Relaxed point defects in Sn2O3 (P21/c)

Each is one defect in a periodic cell, named by the atoms that it adds and removes. Nearby atoms may have rearranged, and its site needn't be the most stable one. Unless it was free, the lattice is the bulk crystal's, which may come from another functional.

One interstitial Sn atom (O48Sn33, charge -4), loosely relaxed in r2SCAN+rVV10:
81
Lattice="1.2112 9.6176 -5.6142 -1.2112 9.6176 5.6142 9.8368 0 5.4676" pbc="T T T"
O 1.473 8.643 -4.762
Sn 2.063 7.23 -3.382
Sn 2.046 12.019 -3.402
O 2.65 5.828 -2.008
O 0.916 8.194 -1.973
O 2.641 10.632 -1.985
O 0.89 12.959 -1.936
Sn 4.54 9.613 -1.78
Sn 1.465 9.648 -0.601
Sn 1.404 14.442 -0.614
Sn 1.51 4.765 -0.532
O 3.223 8.682 -0.326
O 3.23 13.502 -0.335
O 4.735 4.801 -0.128
Sn 3.445 2.959 0.203
O 7.644 10.468 0.263
Sn 9.494 9.601 0.46
O 1.838 1.421 0.774
O 0.324 8.672 0.848
O 1.944 11.08 0.819
O 0.276 13.493 0.834
O 1.905 15.886 0.759
O 0.201 3.876 0.936
O 2.029 6.284 0.871
Sn 3.824 16.766 0.894
Sn 3.897 7.25 1.041
Sn 3.807 12.052 1.029
Sn 6.325 4.744 1.646
Sn 6.496 14.407 1.647
O 10.083 6.251 1.81
Sn 6.512 9.575 1.81
O 10.039 11.058 1.828
Sn 5.307 1.716 1.892
O 8.399 8.632 1.901
O 8.382 13.497 1.876
Sn 0.865 7.24 2.242
Sn 0.769 12.044 2.208
O 2.598 3.445 2.287
O 2.707 17.77 2.437
O 2.667 8.207 2.538
O 2.622 12.955 2.544
O 7.052 15.953 2.939
O 7.221 6.214 2.954
O 7.064 11.179 2.972
O 7.03 1.518 3.223
Sn 8.955 7.186 3.277
Sn 8.9 12.038 3.251
Sn 3.419 14.729 3.462
O 1.371 5.81 3.639
O 1.289 10.596 3.587
O -0.415 12.988 3.579
Sn 3.249 4.747 3.725
O -0.321 8.168 3.677
Sn 3.201 9.734 3.842
Sn 5.856 7.099 4.306
Sn 5.879 16.817 4.485
O 9.475 10.564 4.599
Sn 5.87 12.07 4.588
O 9.4 15.369 4.598
Sn 5.94 2.522 4.744
O 7.828 3.445 4.704
O 9.562 5.796 4.677
O 7.794 8.118 4.674
O 7.79 12.995 4.681
O 7.758 17.742 4.722
Sn 0.179 9.63 5.038
O 2.033 8.74 5.288
O 6.562 10.417 5.631
O 6.465 5.723 5.777
O 6.399 15.28 5.762
Sn 8.34 9.574 6.039
Sn 8.325 4.871 6.068
Sn 8.261 14.423 6.084
Sn 5.264 8.968 6.582
O 8.852 6.309 7.445
O 8.817 11.046 7.398
O 7.116 13.397 7.413
O 7.176 8.669 7.496
Sn 7.634 12.015 8.84
Sn 7.684 7.241 8.87
O 8.175 10.529 10.209

One interstitial Sn atom (O48Sn33, charge -3, atomic moments summing to 0.6 μB), loosely relaxed in r2SCAN+rVV10:
81
Lattice="1.2112 9.6176 -5.6142 -1.2112 9.6176 5.6142 9.8368 0 5.4676" pbc="T T T"
O 1.472 8.648 -4.766
Sn 2.041 7.223 -3.397
Sn 2.059 12.01 -3.422
O 2.628 5.823 -2.024
O 0.91 8.193 -1.974
O 2.631 10.61 -1.995
O 0.911 12.949 -1.947
Sn 4.492 9.569 -1.798
Sn 1.451 9.642 -0.597
Sn 1.413 14.433 -0.631
Sn 1.505 4.764 -0.548
O 3.231 8.672 -0.332
O 3.259 13.512 -0.346
O 4.726 4.836 -0.142
Sn 3.498 2.96 0.2
O 7.638 10.473 0.264
Sn 9.491 9.603 0.457
O 1.896 15.872 0.75
O 1.879 1.411 0.772
O 0.31 8.673 0.844
O 1.951 11.081 0.812
O 0.292 13.489 0.83
O 0.217 3.88 0.928
O 2.023 6.277 0.86
Sn 3.802 16.745 0.85
Sn 3.895 7.225 1.038
Sn 3.815 12.05 1.016
Sn 6.503 14.428 1.648
Sn 6.36 4.752 1.659
O 10.063 6.247 1.814
Sn 6.508 9.57 1.804
O 10.045 11.06 1.817
O 8.394 8.637 1.905
O 8.384 13.496 1.874
Sn 5.217 1.65 2.012
Sn 0.859 7.238 2.234
Sn 0.782 12.046 2.209
O 2.622 3.422 2.271
O 2.699 17.74 2.417
O 2.657 8.208 2.51
O 2.651 12.943 2.557
O 7.042 15.986 2.936
O 7.184 6.232 2.964
O 7.068 11.171 2.98
O 7.012 1.54 3.227
Sn 8.918 12.038 3.243
Sn 8.943 7.195 3.283
Sn 3.401 14.76 3.445
O 1.385 5.808 3.63
O 1.301 10.611 3.595
O -0.417 12.995 3.572
Sn 3.257 4.744 3.696
O -0.314 8.169 3.678
Sn 3.195 9.711 3.822
Sn 5.851 7.137 4.345
Sn 5.884 16.815 4.515
O 9.461 10.564 4.6
Sn 5.911 12.059 4.553
O 9.405 15.358 4.594
O 7.846 3.458 4.706
O 9.554 5.805 4.676
O 7.771 8.146 4.673
O 7.807 12.987 4.675
O 7.76 17.742 4.732
Sn 5.962 2.563 4.793
Sn 0.18 9.634 5.033
O 2.034 8.735 5.274
O 6.509 10.439 5.695
O 6.471 5.732 5.776
O 6.418 15.275 5.775
Sn 8.327 9.592 6.05
Sn 8.334 4.876 6.076
Sn 8.278 14.413 6.083
Sn 5.265 8.972 6.661
O 8.822 11.055 7.4
O 7.105 13.373 7.39
O 8.849 6.309 7.452
O 7.183 8.688 7.521
Sn 7.631 12.01 8.839
Sn 7.692 7.245 8.884
O 8.177 10.536 10.21
